Relaxed point defects in LiVP2O8 (P21/c)

Each is one defect in a periodic cell, named by the atoms that it adds and removes. Nearby atoms may have rearranged, and its site needn't be the most stable one. Unless it was free, the lattice is the bulk crystal's, which may come from another functional.

F in place of one O atom (FLi8O63P16V8, charge +1), loosely relaxed in r2SCAN:
96
Lattice="-6.3941 0 -5.9897 8.609 0 -6.0991 0 -13.8321 0" pbc="T T T"
Li 2.883 -10.613 -10.967
P 0.607 -13.515 -10.737
O 2.65 -2.605 -10.716
O 2.069 -0.054 -10.687
O 1.216 -9.563 -10.499
O 1.815 -7.001 -10.462
P 3.272 -6.619 -10.416
V 3.537 -1.291 -10.362
Li 0.964 -3.486 -10.267
O 4.46 -13.262 -9.908
O 0.264 -12.544 -9.624
P -0.996 -1.623 -9.27
O 3.48 -11.025 -9.22
O -0.276 -7.857 -9.087
O 3.595 -6.024 -9.04
P 4.322 -12.216 -8.852
O -0.15 -2.81 -8.897
O 3.051 -1.29 -8.507
O 5.675 -11.745 -8.274
O -1.83 -11.742 -8.228
O -1.141 -0.571 -8.219
Li 2.318 -10.336 -7.9
V -0.225 -12.542 -7.771
P 0.034 -7.236 -7.746
O 1.487 -6.788 -7.696
O -0.873 -5.963 -7.605
O 6.679 -5.929 -7.644
F 2.124 -4.294 -7.636
O 3.592 -12.85 -7.546
O -3.913 -12.844 -7.505
O 1.252 -13.771 -7.444
O 0.659 -11.226 -7.414
P 2.71 -0.319 -7.393
V 3.064 -5.804 -7.28
V -4.51 -5.585 -7.252
Li 0.479 -3.266 -7.175
O 4.58 -4.905 -6.912
O -3.611 -7.476 -6.819
O 3.851 -7.439 -6.833
O -2.901 -4.818 -6.813
O 7.231 -8.189 -6.67
O -0.263 -8.208 -6.63
P -1.532 -5.304 -6.271
P 5.989 -5.289 -6.336
O 2.857 -9.663 -6.186
O 6.645 -12.909 -6.085
O -4.6 -9.717 -6.134
O 3.065 -0.928 -6.055
O -0.857 -12.912 -6.032
O 6.767 -4.064 -5.992
O -4.431 -0.917 -6.001
O -0.664 -4.136 -5.921
P -3.745 -8.541 -5.781
P 3.736 -8.541 -5.755
O 2.514 -5.658 -5.501
O -4.995 -5.613 -5.384
O 5.108 -9.002 -5.295
O 5.829 -6.333 -5.284
O -2.382 -9.012 -5.216
O -1.671 -6.36 -5.223
Li 1.706 -10.617 -4.924
V -0.782 -8.225 -4.777
V 6.767 -8.228 -4.836
P -0.503 -13.523 -4.695
O 1.557 -2.623 -4.661
O 6.128 -0.987 -4.585
O 0.956 -0.072 -4.644
O 3.085 -7.86 -4.465
O -1.391 -0.986 -4.543
O 0.101 -9.539 -4.447
O -4.44 -7.895 -4.449
O 0.715 -6.989 -4.423
P 2.151 -6.585 -4.334
V 2.433 -1.3 -4.314
Li -0.13 -3.53 -4.203
O 3.352 -13.264 -3.871
O 4.045 -2.095 -3.862
O -3.468 -2.093 -3.812
O -0.839 -12.549 -3.582
O 2.374 -11.02 -3.198
P -2.112 -1.623 -3.236
O -1.386 -7.841 -3.02
O 2.506 -5.926 -3.033
O -1.271 -2.815 -2.872
P 3.211 -12.212 -2.821
O 1.948 -1.289 -2.462
O -2.247 -0.577 -2.179
Li 1.228 -10.306 -1.859
V -1.325 -12.544 -1.728
P -1.03 -7.222 -1.693
O 0.417 -6.822 -1.615
O 1.005 -4.265 -1.565
O 0.145 -13.776 -1.4
O -0.442 -11.226 -1.379
P 1.607 -0.314 -1.351
Li -0.642 -3.207 -1.141

F in place of one O atom (FLi8O63P16V8, atomic moments summing to 0.9 μB), loosely relaxed in r2SCAN:
96
Lattice="-6.3941 0 -5.9897 8.609 0 -6.0991 0 -13.8321 0" pbc="T T T"
Li 2.889 -10.533 -10.943
P 0.613 -13.519 -10.737
O 2.659 -2.587 -10.718
O 2.078 -0.04 -10.679
O 1.213 -9.568 -10.489
O 1.819 -7.033 -10.474
P 3.273 -6.609 -10.418
V 3.546 -1.282 -10.357
Li 1.032 -3.595 -10.195
O 4.465 -13.246 -9.899
O 0.255 -12.546 -9.63
P -0.984 -1.637 -9.277
O 3.485 -11.006 -9.206
O -0.285 -7.893 -9.066
O 3.612 -5.947 -9.121
O -0.151 -2.828 -8.911
P 4.321 -12.201 -8.842
O 3.067 -1.28 -8.506
O 5.679 -11.742 -8.263
O -1.829 -11.745 -8.215
O -1.13 -0.582 -8.229
Li 2.305 -10.254 -7.917
V -0.221 -12.548 -7.775
P 0.037 -7.256 -7.731
O 1.478 -6.82 -7.681
F 2.047 -4.269 -7.742
O -0.888 -5.988 -7.596
O 6.711 -5.937 -7.603
O 1.258 -13.77 -7.452
O -3.93 -12.823 -7.508
O 3.595 -12.844 -7.539
O 0.664 -11.232 -7.424
P 2.717 -0.315 -7.391
V 3.059 -5.769 -7.277
V -4.524 -5.613 -7.279
Li 0.486 -3.395 -7.218
O 3.902 -7.477 -6.882
O 4.618 -4.877 -6.877
O -3.591 -7.497 -6.835
O -2.915 -4.828 -6.816
O 7.228 -8.222 -6.674
O -0.28 -8.227 -6.612
P -1.554 -5.32 -6.273
P 5.983 -5.303 -6.299
O 2.872 -9.671 -6.194
O 6.651 -12.919 -6.089
O -4.585 -9.728 -6.143
O 3.066 -0.922 -6.053
O -0.851 -12.925 -6.034
O -4.419 -0.89 -5.994
O -0.685 -4.148 -5.923
O 6.808 -4.109 -5.927
P -3.734 -8.544 -5.782
P 3.752 -8.526 -5.794
O -5.039 -5.657 -5.461
O 2.477 -5.581 -5.45
O 5.111 -9.012 -5.284
O 5.844 -6.366 -5.258
O -2.378 -9.02 -5.207
O -1.686 -6.365 -5.213
Li 1.729 -10.537 -4.919
V -0.77 -8.223 -4.757
V 6.755 -8.227 -4.821
P -0.495 -13.528 -4.695
O 1.55 -2.61 -4.637
O 6.142 -0.994 -4.588
O 0.966 -0.06 -4.634
O -4.442 -7.9 -4.471
O 3.078 -7.859 -4.498
O -1.37 -0.997 -4.539
O 0.106 -9.542 -4.406
O 0.71 -6.998 -4.417
P 2.154 -6.575 -4.358
V 2.442 -1.3 -4.307
Li -0.124 -3.582 -4.206
O 3.359 -13.257 -3.864
O 4.052 -2.094 -3.872
O -3.459 -2.088 -3.821
O -0.849 -12.555 -3.587
O 2.388 -11.005 -3.201
P -2.101 -1.635 -3.236
O -1.416 -7.844 -3.019
O 2.506 -5.982 -3.015
O -1.271 -2.832 -2.873
P 3.211 -12.201 -2.819
O 1.971 -1.283 -2.451
O -2.243 -0.586 -2.183
Li 1.224 -10.243 -1.882
V -1.32 -12.55 -1.732
P -1.038 -7.244 -1.684
O 0.421 -6.879 -1.645
O 0.985 -4.298 -1.625
O 0.144 -13.79 -1.406
O -0.427 -11.24 -1.392
P 1.612 -0.307 -1.349
Li -0.665 -3.318 -1.148
